Relaxed structures from a DFT study of the aqueous cleavage of the In-O bond of In(OH)2(H2O)-OZn(OH)(H2O)2 (a cluster model of an oxide of In, Ga, Zn or Sn, such as IGZO or ITO) by HF2⁻; 3 further explicit waters

They can include metastable forms and fragments. Learned potentials proposed many of the starting structures.

The reactants' complex (2 F, 16 H, 1 In, 10 O and 1 Zn atoms, charge -1, singlet), relaxed in B3LYP-D4 in a continuum of water:
30
pbc="F F F"
O -0.784 1.075 3.898
Zn -0.015 0.457 2.268
O -0.997 -1.238 1.669
O 1.958 -0.136 2.341
O 0.108 1.588 0.642
In 0.822 0.771 -1.198
O 1.269 2.412 -2.355
O -1.11 -0.149 -1.665
O 1.411 -0.561 -3.022
F -0.264 -2.409 -2.501
F -2.832 -0.267 0.182
O -2.584 2.319 0.434
O 0.625 -2.64 0.01
O 2.221 -0.423 -0.183
H -0.434 1.947 4.129
H -1.771 -0.92 1.11
H -0.435 -1.79 1.056
H 2.104 -0.978 2.8
H 2.205 -0.289 1.364
H -2.894 2.597 1.309
H -1.799 -0.201 -0.925
H 0.821 -1.377 -2.939
H 1.173 -0.146 -3.867
H 1.313 -1.93 -0.041
H -2.772 1.342 0.388
H -0.783 1.986 0.516
H 1.072 3.216 -1.849
H 0.254 -2.655 -0.908
H -0.936 -1.085 -1.992
H 3.054 -0.515 -0.669

The products' complex (2 F, 16 H, 1 In, 10 O and 1 Zn atoms, charge -1, singlet), relaxed in B3LYP-D4 in a continuum of water:
30
pbc="F F F"
O -2.263 0.289 1.918
Zn -1.37 1.029 0.25
O -1.451 -0.571 -0.969
O -2.084 2.638 -0.513
O 0.56 1.361 0.733
In 0.741 -2.056 1.755
O -0.429 -2.676 0.11
O 1.226 -0.213 2.662
O 2.536 -1.903 0.599
F -1.176 -1.827 2.747
F 1.236 -3.668 2.949
O 2.261 0.146 -0.986
O 0.257 0.241 -2.892
O -0.599 2.859 -2.696
H -2.3 0.914 2.66
H -1.054 -1.416 -0.548
H -0.868 -0.36 -1.75
H 1.183 1.033 0.032
H -3.018 2.529 -0.743
H 0.168 -3.035 -0.564
H 1.043 0.201 -2.299
H 2.64 -2.704 0.063
H 0.62 -0.07 3.405
H -1.158 3.146 -3.434
H 2.408 -0.675 -0.4
H 3.135 0.535 -1.136
H 0.822 0.808 1.553
H -1.841 -0.561 2.28
H -0.016 1.192 -2.886
H -1.213 2.813 -1.898

An intermediate (2 F, 16 H, 1 In, 10 O and 1 Zn atoms, charge -1, singlet), relaxed in B3LYP-D4 in a continuum of water:
30
pbc="F F F"
O -2.64 1.605 0.081
Zn -1.144 0.618 -0.904
O -1.505 -1.288 -0.314
O -1.075 0.888 -2.799
O 0.536 1.11 0.066
In 1.138 -0.135 1.713
O 1.976 -1.554 0.131
O -0.39 -1.513 2.057
O 3.015 0.075 2.534
F 0.346 1.286 3.09
F 0.288 -2.709 -1.401
O 2.551 0.409 -1.734
O -2.168 1.777 2.656
O 0.79 -0.972 -3.373
H -2.807 2.505 -0.241
H -1.221 -1.397 0.647
H -0.864 -1.897 -0.803
H 0.508 2.04 0.338
H -1.936 0.712 -3.205
H 2.409 -0.96 -0.53
H -0.927 -1.225 2.81
H 3.631 -0.5 2.055
H -1.208 1.581 2.846
H 1.292 -2.053 -0.42
H 1.873 0.835 -1.161
H 2.006 -0.059 -2.415
H -2.669 1.105 3.142
H -2.47 1.684 1.073
H 0.602 -1.667 -2.696
H 0.061 -0.302 -3.244

An intermediate (2 F, 16 H, 1 In, 10 O and 1 Zn atoms, charge -1, singlet), relaxed in B3LYP-D4 in a continuum of water:
30
pbc="F F F"
O -2.793 1.377 1.246
Zn -1.289 1.932 -0.078
O -1.682 0.869 -1.688
O -1.133 3.839 -0.015
O 0.247 0.844 0.656
In -0.079 -1.261 1.153
O -1.848 -0.766 2.225
O 1.724 -1.776 -0.16
O -1.213 -1.466 -0.794
F 1.237 -1.087 2.812
F -0.262 -3.32 1.419
O 2.029 0.604 -1.374
O 0.251 0.828 -3.493
O 3.501 -2.044 1.905
H -2.928 2.012 1.966
H -2.578 1.009 -2.024
H -1.446 -0.546 -1.205
H 1.403 0.844 -0.643
H -0.627 4.162 -0.774
H -2.469 -1.51 2.23
H 0.152 0.003 -3.99
H -0.697 -1.94 -1.465
H 2.503 -1.916 0.434
H 4.197 -1.37 1.937
H 1.94 -0.974 -0.712
H 1.475 0.659 -2.189
H 0.658 1.293 1.41
H -2.471 0.496 1.686
H -0.53 0.85 -2.862
H 2.728 -1.646 2.385

An intermediate (2 F, 16 H, 1 In, 10 O and 1 Zn atoms, charge -1, singlet), relaxed in B3LYP-D4 in a continuum of water:
30
pbc="F F F"
O -2.257 0.891 0.479
Zn -1.058 1.446 -0.953
O -1.407 0.219 -2.547
O -0.655 3.21 -1.547
O 0.618 0.405 -0.23
In 0.434 -2.013 0.059
O -1.597 -1.531 0.904
O 2.39 -2.18 -0.755
O -0.528 -2.031 -1.837
F 1.125 -1.619 2.026
F 0.111 -4.027 0.522
O 2.715 0.191 -1.804
O 1.166 1.002 2.266
O -1.418 1.75 2.844
H -1.607 -1.658 1.865
H -1.029 -0.727 -2.308
H -0.955 0.501 -3.357
H 1.421 0.493 -0.828
H -0.747 3.838 -0.816
H -1.908 -0.559 0.743
H 1.174 0.019 2.377
H 0.09 -2.374 -2.499
H 3.027 -2.38 -0.054
H -1.531 2.71 2.896
H 2.731 -0.749 -1.431
H 3.525 0.616 -1.484
H 0.885 0.757 0.678
H -3.194 1.022 0.274
H 0.269 1.293 2.565
H -1.794 1.485 1.954
